Relaxed structures: In0.3125Ga0.6875As/Al0.875Ga0.125As on GaAs(001)

Each layer is strained to the substrate's lattice, and an alloy is one quasirandom cell.

A superlattice of the two layers (Al21As48Ga18In9), relaxed in r2SCAN:
96
Lattice="7.9917 0 0 0 7.9917 0 0 0 34.7959" pbc="T T T"
In 0.031 4.01 0.793
Ga 3.962 4.018 0.802
In 0.037 7.976 0.784
In 3.962 7.981 0.795
As 5.902 4.082 2.261
As 2.083 3.995 2.386
As 5.999 7.905 2.351
As 1.996 0.01 2.476
In 5.982 2.021 3.817
Ga 2.01 5.98 3.833
Ga 5.979 5.973 3.78
Ga 2.014 2.02 3.855
As 4.021 5.99 5.233
As 7.965 5.975 5.216
As 0.081 2.009 5.338
As 3.917 1.999 5.358
Ga 4.002 4.032 6.691
Ga 7.985 4.029 6.693
Ga 4.001 7.953 6.689
Ga 7.984 7.953 6.691
As 5.976 0.001 8.141
As 5.99 3.998 8.122
As 2 4.096 8.055
As 2.01 7.89 8.073
In 2.02 2.009 9.571
Ga 5.972 2.015 9.57
Ga 2.016 5.979 9.553
Ga 5.977 5.982 9.559
As 0.014 5.993 10.909
As 7.894 1.99 11.031
As 3.982 5.913 11
As 4.091 2.095 11.125
In 0.01 4.034 12.59
Ga 3.999 4.046 12.586
In 0.011 7.945 12.6
In 3.996 7.959 12.594
As 2.095 4 14.142
As 5.904 4.117 14.09
As 2.008 0.005 14.248
As 5.997 7.873 14.198
Ga 2.027 2.027 15.613
In 5.983 2.028 15.606
Ga 2.019 5.973 15.609
Ga 5.974 5.965 15.655
As 0.013 5.966 17.033
As 0.102 2.019 17.105
As 3.911 2 17.143
As 3.984 5.989 17.074
Al 0.025 4.009 18.496
Ga 3.975 4.01 18.511
Al 0.025 7.974 18.455
Al 3.976 7.976 18.505
As 1.993 4.012 19.941
As 6.002 3.996 19.891
As 1.988 7.972 19.919
As 6.008 7.989 19.87
Al 1.997 1.992 21.317
Al 5.997 1.992 21.298
Al 1.997 5.997 21.349
Al 5.997 5.996 21.302
As 4.002 1.994 22.722
As 7.987 1.996 22.725
As 4.009 5.995 22.733
As 7.981 5.993 22.736
Al 4 0 24.142
Al 7.988 0 24.141
Al 3.999 3.993 24.141
Al 7.988 3.994 24.141
As 1.997 -0.001 25.548
As 5.994 0.004 25.552
As 1.995 3.993 25.551
As 5.996 3.99 25.556
Al 1.992 1.994 26.964
Al 5.998 1.995 26.968
Al 1.991 5.994 26.961
Ga 5.996 5.995 26.966
As 3.996 1.99 28.361
As 7.989 1.986 28.384
As 0 6.004 28.39
As 3.992 6.001 28.368
Al 4 0.004 29.784
Al 7.984 0.003 29.824
Ga 3.999 3.993 29.764
Al 7.983 3.992 29.778
As 2.021 0.008 31.21
As 5.967 0.003 31.233
As 1.999 3.988 31.169
As 5.987 3.994 31.192
Al 2.021 2.018 32.615
Al 5.965 2.018 32.633
Al 2.018 5.975 32.581
Al 5.964 5.975 32.625
As 0.018 5.989 33.935
As 0.006 2.002 33.966
As 3.966 5.902 34.043
As 3.984 2.097 34.077
